Relaxed structures: Fm-3m TbN(100) on Fd-3m Ge(111)

7 cells of TbN(100) on 6 of Ge(111), with [013] along [10-1]; the film is strained by +3.4% and −4.9% in the plane and +0.8% along its normal. The learned potential PET-MAD placed the film on the substrate, for up to three pairs of terminations. DFT then relaxed up to 6 Å on each side of the interface, with the rest of the substrate held and the rest of the film rigid, and the same atoms of each slab alone.

The interface (84 Ge, 6 H, 63 N and 63 Tb atoms), relaxed in r2SCAN+rVV10:
216
Lattice="-8.0016 0 0 2.0004 -10.3944 0 0 0 57.6" pbc="T T F"
H -3.99 -9.239 6.777
H 0.011 -9.239 6.777
H -5.991 -5.774 6.777
H -1.99 -5.774 6.777
H -3.99 -2.309 6.777
H 0.011 -2.309 6.777
Ge -3.992 -9.238 8.319
Ge 0.009 -9.238 8.319
Ge -5.992 -5.773 8.319
Ge -1.992 -5.773 8.319
Ge -3.992 -2.308 8.319
Ge 0.009 -2.308 8.319
Ge -5.993 -8.083 9.098
Ge -1.992 -8.083 9.098
Ge -3.993 -4.618 9.098
Ge 0.008 -4.618 9.098
Ge -5.993 -1.153 9.098
Ge -1.992 -1.153 9.098
Ge -5.994 -8.084 11.543
Ge -1.993 -8.084 11.543
Ge -3.993 -4.619 11.543
Ge 0.008 -4.619 11.543
Ge -5.994 -1.154 11.543
Ge -1.993 -1.154 11.543
Ge -3.994 -6.929 12.365
Ge 0.007 -6.929 12.365
Ge -5.994 -3.464 12.365
Ge -1.994 -3.464 12.365
Ge -7.995 0 12.365
Ge -3.994 0 12.365
Ge -4.001 -6.93 14.814
Ge 0 -6.93 14.814
Ge -6.001 -3.465 14.814
Ge -2 -3.465 14.814
Ge -4.001 0 14.814
Ge 0 0 14.814
Ge -4.001 -9.239 15.631
Ge 0 -9.239 15.631
Ge -6.001 -5.775 15.631
Ge -2 -5.775 15.631
Ge -4.001 -2.31 15.631
Ge 0 -2.31 15.631
Ge -4.001 -9.239 18.081
Ge 0 -9.239 18.081
Ge -6.001 -5.775 18.081
Ge -2 -5.775 18.081
Ge -4.001 -2.31 18.081
Ge 0 -2.31 18.081
Ge -6.001 -8.085 18.897
Ge -2 -8.085 18.897
Ge -4.001 -4.62 18.897
Ge 0 -4.62 18.897
Ge -6.001 -1.155 18.897
Ge -2 -1.155 18.897
Ge -6.001 -8.085 21.347
Ge -2 -8.085 21.347
Ge -4.001 -4.62 21.347
Ge 0 -4.62 21.347
Ge -6.001 -1.155 21.347
Ge -2 -1.155 21.347
Ge -4.001 -6.93 22.164
Ge 0 -6.93 22.164
Ge -6.001 -3.465 22.164
Ge -2 -3.465 22.164
Ge -4.001 0 22.164
Ge 0 0 22.164
Ge 1.986 -10.365 24.635
Ge -3.976 -6.919 24.573
Ge 0.01 -6.919 24.628
Ge -2.034 -3.478 24.627
Ge -6.035 -3.418 24.637
Ge -4.013 -0.051 24.619
Ge -5.958 -5.744 25.339
Ge -3.971 -9.209 25.366
Ge -0.055 -9.239 25.434
Ge -2.001 -5.792 25.459
Ge -4.007 -2.35 25.54
Ge -0.082 -2.275 25.452
Ge -6.065 -5.815 27.736
Ge -4.099 -9.256 27.775
Ge -0.071 -9.223 27.9
Ge -1.948 -5.796 27.935
Ge -0.168 -2.307 27.904
Ge -4.172 -2.394 28.045
Ge -6.046 -8.064 28.63
Ge 0.068 -4.601 28.722
Ge -6.18 -1.12 28.657
Ge -2.113 -8.147 28.912
Ge -4.034 -4.858 28.857
Ge -2.225 -1.077 28.934
N -3.999 -5.216 30.8
N -2.201 -8.209 30.894
N -2.43 -0.822 30.887
Tb 0.42 -8.957 31.063
Tb -4.604 -7.559 31.12
Tb -1.303 -5.935 31.081
Tb 0.085 -1.63 31.121
Tb -4.968 -0.149 31.102
Tb -6.286 -4.555 31.178
Tb -3.149 -3.045 31.257
N -5.305 -9.743 31.363
N 0.834 -6.719 31.385
N -0.966 -3.684 31.422
N -5.616 -2.374 31.404
N -4.597 -7.468 33.533
Tb -5.258 -9.757 33.622
N 0.203 -9.004 33.569
Tb -2.092 -8.258 33.581
Tb 1.033 -6.78 33.623
N -1.546 -6.011 33.603
N -6.311 -4.55 33.637
Tb -0.681 -3.807 33.639
N -3.225 -3.029 33.605
Tb -5.554 -2.316 33.65
N -0.074 -1.539 33.647
Tb -2.377 -0.83 33.643
N -4.878 -0.053 33.554
Tb -3.83 -5.293 33.692
N -5.294 -9.735 36.088
Tb 0.279 -8.992 36.088
N -2.15 -8.25 36.088
Tb -4.579 -7.508 36.088
N 0.993 -6.765 36.088
Tb -1.436 -6.023 36.088
N -3.865 -5.28 36.088
Tb -6.294 -4.538 36.088
N -0.722 -3.795 36.088
Tb -3.151 -3.053 36.088
N -5.58 -2.31 36.088
Tb -0.007 -1.568 36.088
N -2.436 -0.826 36.088
Tb -4.865 -0.083 36.088
Tb -5.294 -9.735 38.564
N 0.279 -8.992 38.564
Tb -2.15 -8.25 38.564
N -4.579 -7.508 38.564
Tb 0.993 -6.765 38.564
N -1.436 -6.023 38.564
Tb -3.865 -5.28 38.564
N -6.294 -4.538 38.564
Tb -0.722 -3.795 38.564
N -3.151 -3.053 38.564
Tb -5.58 -2.31 38.564
N -0.007 -1.568 38.564
Tb -2.436 -0.826 38.564
N -4.865 -0.083 38.564
N -5.294 -9.735 41.041
Tb 0.279 -8.992 41.041
N -2.15 -8.25 41.041
Tb -4.579 -7.508 41.041
N 0.993 -6.765 41.041
Tb -1.436 -6.023 41.041
N -3.865 -5.28 41.041
Tb -6.294 -4.538 41.041
N -0.722 -3.795 41.041
Tb -3.151 -3.053 41.041
N -5.58 -2.31 41.041
Tb -0.007 -1.568 41.041
N -2.436 -0.826 41.041
Tb -4.865 -0.083 41.041
Tb -5.294 -9.735 43.517
N 0.279 -8.992 43.517
Tb -2.15 -8.25 43.517
N -4.579 -7.508 43.517
Tb 0.993 -6.765 43.517
N -1.436 -6.023 43.517
Tb -3.865 -5.28 43.517
N -6.294 -4.538 43.517
Tb -0.722 -3.795 43.517
N -3.151 -3.053 43.517
Tb -5.58 -2.31 43.517
N -0.007 -1.568 43.517
Tb -2.436 -0.826 43.517
N -4.865 -0.083 43.517
N -5.294 -9.735 45.994
Tb 0.279 -8.992 45.994
N -2.15 -8.25 45.994
Tb -4.579 -7.508 45.994
N 0.993 -6.765 45.994
Tb -1.436 -6.023 45.994
N -3.865 -5.28 45.994
Tb -6.294 -4.538 45.994
N -0.722 -3.795 45.994
Tb -3.151 -3.053 45.994
N -5.58 -2.31 45.994
Tb -0.007 -1.568 45.994
N -2.436 -0.826 45.994
Tb -4.865 -0.083 45.994
Tb -5.287 -9.739 48.447
Tb -2.143 -8.254 48.447
Tb 1 -6.769 48.447
Tb -3.858 -5.284 48.447
Tb -0.715 -3.799 48.447
Tb -5.573 -2.314 48.447
Tb -2.429 -0.83 48.447
N 0.268 -8.99 48.464
N -4.59 -7.505 48.464
N -1.447 -6.02 48.464
N -6.305 -4.535 48.464
N -3.161 -3.05 48.464
N -0.018 -1.565 48.464
N -4.876 -0.08 48.464
N -5.298 -9.737 50.796
Tb 0.277 -8.996 50.84
N -2.155 -8.252 50.796
Tb -4.581 -7.511 50.84
N 0.989 -6.767 50.796
Tb -1.437 -6.026 50.84
N -3.87 -5.282 50.796
Tb -6.296 -4.541 50.84
N -0.726 -3.797 50.796
Tb -3.152 -3.056 50.84
N -5.584 -2.312 50.796
Tb -0.009 -1.571 50.84
N -2.441 -0.827 50.796
Tb -4.867 -0.086 50.84

The strained slab of Fm-3m TbN(100) alone (63 N and 63 Tb atoms), relaxed in r2SCAN+rVV10:
126
Lattice="-8.0016 0 0 2.0004 -10.3944 0 0 0 33.6" pbc="T T F"
N -5.447 -9.686 7.037
Tb 0.319 -9.001 6.973
N -2.304 -8.201 7.037
Tb -4.539 -7.516 6.973
N 0.84 -6.716 7.037
Tb -1.396 -6.031 6.973
N -4.018 -5.232 7.037
Tb -6.254 -4.546 6.973
N -0.875 -3.747 7.037
Tb -3.11 -3.062 6.973
N -5.733 -2.262 7.037
Tb 0.033 -1.577 6.973
N -2.589 -0.777 7.037
Tb -4.825 -0.092 6.973
Tb -5.306 -9.729 9.383
N 0.265 -8.986 9.354
Tb -2.163 -8.244 9.383
N -4.594 -7.501 9.354
Tb 0.981 -6.759 9.382
N -1.45 -6.016 9.354
Tb -3.877 -5.274 9.383
N -6.308 -4.531 9.354
Tb -0.734 -3.789 9.383
N -3.165 -3.046 9.354
Tb -5.592 -2.304 9.383
N -0.021 -1.561 9.354
Tb -2.448 -0.819 9.382
N -4.879 -0.076 9.354
N -5.316 -9.726 11.85
Tb 0.257 -8.983 11.85
N -2.172 -8.241 11.85
Tb -4.601 -7.498 11.85
N 0.972 -6.756 11.85
Tb -1.458 -6.014 11.85
N -3.887 -5.271 11.85
Tb -6.316 -4.529 11.85
N -0.743 -3.786 11.85
Tb -3.172 -3.044 11.85
N -5.601 -2.301 11.85
Tb -0.029 -1.559 11.85
N -2.458 -0.816 11.85
Tb -4.887 -0.074 11.85
Tb -5.316 -9.726 14.327
N 0.257 -8.983 14.327
Tb -2.172 -8.241 14.327
N -4.601 -7.498 14.327
Tb 0.972 -6.756 14.327
N -1.458 -6.014 14.327
Tb -3.887 -5.271 14.327
N -6.316 -4.529 14.327
Tb -0.743 -3.786 14.327
N -3.172 -3.044 14.327
Tb -5.601 -2.301 14.327
N -0.029 -1.559 14.327
Tb -2.458 -0.816 14.327
N -4.887 -0.074 14.327
N -5.316 -9.726 16.803
Tb 0.257 -8.983 16.803
N -2.172 -8.241 16.803
Tb -4.601 -7.498 16.803
N 0.972 -6.756 16.803
Tb -1.458 -6.014 16.803
N -3.887 -5.271 16.803
Tb -6.316 -4.529 16.803
N -0.743 -3.786 16.803
Tb -3.172 -3.044 16.803
N -5.601 -2.301 16.803
Tb -0.029 -1.559 16.803
N -2.458 -0.816 16.803
Tb -4.887 -0.074 16.803
Tb -5.316 -9.726 19.28
N 0.257 -8.983 19.28
Tb -2.172 -8.241 19.28
N -4.601 -7.498 19.28
Tb 0.972 -6.756 19.28
N -1.458 -6.014 19.28
Tb -3.887 -5.271 19.28
N -6.316 -4.529 19.28
Tb -0.743 -3.786 19.28
N -3.172 -3.044 19.28
Tb -5.601 -2.301 19.28
N -0.029 -1.559 19.28
Tb -2.458 -0.816 19.28
N -4.887 -0.074 19.28
N -5.316 -9.726 21.756
Tb 0.257 -8.983 21.756
N -2.172 -8.241 21.756
Tb -4.601 -7.498 21.756
N 0.972 -6.756 21.756
Tb -1.458 -6.014 21.756
N -3.887 -5.271 21.756
Tb -6.316 -4.529 21.756
N -0.743 -3.786 21.756
Tb -3.172 -3.044 21.756
N -5.601 -2.301 21.756
Tb -0.029 -1.559 21.756
N -2.458 -0.816 21.756
Tb -4.887 -0.074 21.756
Tb -5.309 -9.73 24.209
N 0.246 -8.98 24.227
Tb -2.165 -8.245 24.209
N -4.612 -7.495 24.227
Tb 0.978 -6.76 24.209
N -1.468 -6.011 24.227
Tb -3.88 -5.275 24.209
N -6.326 -4.526 24.227
Tb -0.736 -3.79 24.209
N -3.183 -3.041 24.227
Tb -5.595 -2.305 24.209
N -0.039 -1.556 24.227
Tb -2.451 -0.82 24.209
N -4.897 -0.071 24.227
N -5.32 -9.728 26.559
Tb 0.256 -8.987 26.602
N -2.177 -8.243 26.559
Tb -4.603 -7.502 26.602
N 0.967 -6.758 26.559
Tb -1.459 -6.017 26.602
N -3.891 -5.273 26.559
Tb -6.317 -4.532 26.602
N -0.748 -3.788 26.559
Tb -3.174 -3.047 26.602
N -5.606 -2.303 26.559
Tb -0.03 -1.562 26.602
N -2.462 -0.818 26.559
Tb -4.888 -0.077 26.602
